Relaxed structures from a DFT study of N on O's site in amorphous In-Ga-Zn oxide (In:Ga:Zn = 3:2:1)

They can include metastable forms and reference structures, such as a clean host or a free molecule. Learned potentials proposed many of the starting structures, and made any amorphous part.

A periodic cell (Ga24In36NO101Zn12, charge -1), relaxed in HSE06:
174
Lattice="12.9878 0 0 0 12.9878 0 0 0 12.9878" pbc="T T T"
In 0.246 4.393 0.149
O 10.148 11.465 0.094
O 0.715 11.796 0.132
O 9.05 9.125 0.437
Ga 10.289 0.308 0.484
O 0.668 2.412 0.793
O 12.342 9.483 0.756
In 2.767 11.993 0.789
O 2.911 5.874 0.916
Ga 0.445 8.042 0.96
O 5.445 0.675 1.145
Ga 4.208 4.522 1.053
In 7.389 1.506 1.226
O 10.572 6.711 1.344
O 5.613 5.634 1.369
O 0.136 6.237 1.435
O 6.627 8.109 1.428
O 7.493 3.608 1.487
O 11.61 3.989 1.537
In 5.944 10.106 1.578
Ga 12.529 11.195 1.583
In 8.66 7.468 1.662
O 9.587 1.456 1.814
Zn 9.331 10.463 1.806
O 11.728 12.939 1.893
O 3.981 10.829 1.982
O 7.613 11.248 2.152
In 11.881 2.086 2.259
In 2.065 2.472 2.309
O 3.973 3.291 2.438
Ga 11.576 5.603 2.387
O 1.554 8.3 2.397
O 2.803 0.449 2.568
In 1.969 6.309 2.805
O 10.948 10.62 2.811
O 0.88 10.966 2.88
In 5.629 7.084 3.033
In 4.843 0.652 3.118
O 1.419 4.339 3.093
Ga 7.326 4.426 3.151
O 7.688 6.253 3.178
O 6.957 1.189 3.538
O 8.948 8.443 3.501
O 0.554 1.69 3.565
O 5.351 9.247 3.59
Zn 9.105 1.717 3.684
Zn 10.889 12.32 3.741
Ga 3.875 10.477 3.818
O 3.842 6.387 3.864
Ga 0.9 9.318 3.882
O 12.361 8.17 4.037
In 1.347 12.718 4.002
O 8.688 3.563 4.065
Zn 4.155 4.34 4.14
In 7.451 12.022 4.051
O 11.03 2.422 4.246
O 11.171 5.471 4.179
O 5.373 11.861 4.193
In 10.646 9.176 4.359
N 6.027 4.31 4.516
O 9.237 12.945 4.535
O 2.698 9.15 4.617
Ga 8.267 7.229 4.815
Ga 10.234 4.014 4.894
O 12.418 12.627 4.902
Zn 1.199 4.398 5.001
O 1.256 6.377 5.048
O 2.952 11.717 4.967
O 4.621 1.331 5.133
O 6.427 7.571 5.277
Ga 6.123 9.4 5.326
Zn 12.324 6.754 5.36
O 7.616 10.432 5.423
In 6.522 2.481 5.47
In 12.471 1.703 5.604
O 2.958 3.688 5.61
O 0.399 10.116 5.598
In 2.972 7.334 5.741
O 10.565 10.732 5.711
O 1.535 0.937 5.934
Ga 3.099 1.895 5.939
O 8.219 5.739 5.973
O 9.47 8.074 6.061
Zn 4.694 12.236 6.164
O 0.013 3.649 6.269
Ga 12.17 11.368 6.278
In 6.128 5.557 6.36
Zn 9.239 0.29 6.482
O 4.893 10.148 6.452
In 2.186 10.48 6.54
O 8.213 1.951 6.606
O 10.288 3.803 6.755
O 4.091 5.998 6.827
O 11.096 0.67 6.896
In 9.037 9.923 6.965
O 11.489 6.315 7.057
O 5.658 3.469 7.198
Ga 11.874 4.558 7.386
O 2.599 8.642 7.379
O 5.869 0.07 7.5
In 9.401 6.3 7.545
In 3.638 4.156 7.698
O 3.265 1.885 7.795
O 0.196 11.721 7.781
O 8.817 11.916 7.83
O 3.076 11.9 7.868
In 1.614 0.41 8.026
Ga 8.902 2.967 8.008
Zn 4.442 9.638 8.219
O 0.052 1.762 8.399
O 7.412 9.629 8.395
O 10.65 10.002 8.422
O 8.565 4.654 8.649
O 6.123 6.184 8.596
Ga 11.368 0.957 8.656
In 5.258 1.72 8.69
In 6.822 11.697 8.709
O 2.041 4.211 9.068
O 12.157 4.427 9.188
O 9.391 7.551 9.185
Zn 1.824 8.467 9.172
O 10.108 2.137 9.335
O 7.264 2.356 9.269
Ga 0.561 3.221 9.383
O 0.199 7.458 9.41
Ga 9.775 11.385 9.421
In 11.376 8.413 9.544
O 4.662 3.681 9.596
In 6.697 4.421 9.607
O 3.96 8.478 9.681
O 5.098 10.898 9.664
Ga 12.985 11.375 9.663
O 11.286 12.448 9.717
Ga 5.117 7.072 9.8
Ga 8.061 8.651 9.824
O 1.63 10.304 9.832
In 3.237 11.987 10.16
O 1.183 12.868 10.181
O 8.114 12.408 10.282
O 4.542 0.682 10.386
Zn 12.935 5.889 10.457
O 9.109 10.019 10.707
O 6.551 8.033 10.784
O 12.21 10.083 10.813
In 3.134 4.363 10.889
In 8.063 1.477 10.97
O 0.191 2.723 11.098
O 3.982 6.238 11.054
In 10.992 3.015 11.19
In 4.877 9.663 11.391
O 10.988 7.626 11.527
O 6.51 5.062 11.582
O 9.018 3.236 11.74
O 1.38 5.305 11.664
Zn 1.244 10.052 11.796
O 11.521 4.971 11.86
O 3.222 10.875 11.98
In 0.62 0.882 12.153
In 8.152 11.312 12.186
O 11.412 1.246 12.344
In 4.636 1.531 12.328
O 6.604 2.316 12.263
In 10.79 9.552 12.325
O 1.519 8.18 12.436
Ga 10.323 6.234 12.517
Ga 3.003 7.08 12.478
O 2.715 0.707 12.612
O 3.784 3.445 12.613
O 6.281 10.644 12.584
Ga 7.697 4.161 12.695
In 6.237 6.86 12.681
O 8.443 0.355 12.757
O 4.508 8.147 12.776
O 8.496 6.012 12.914
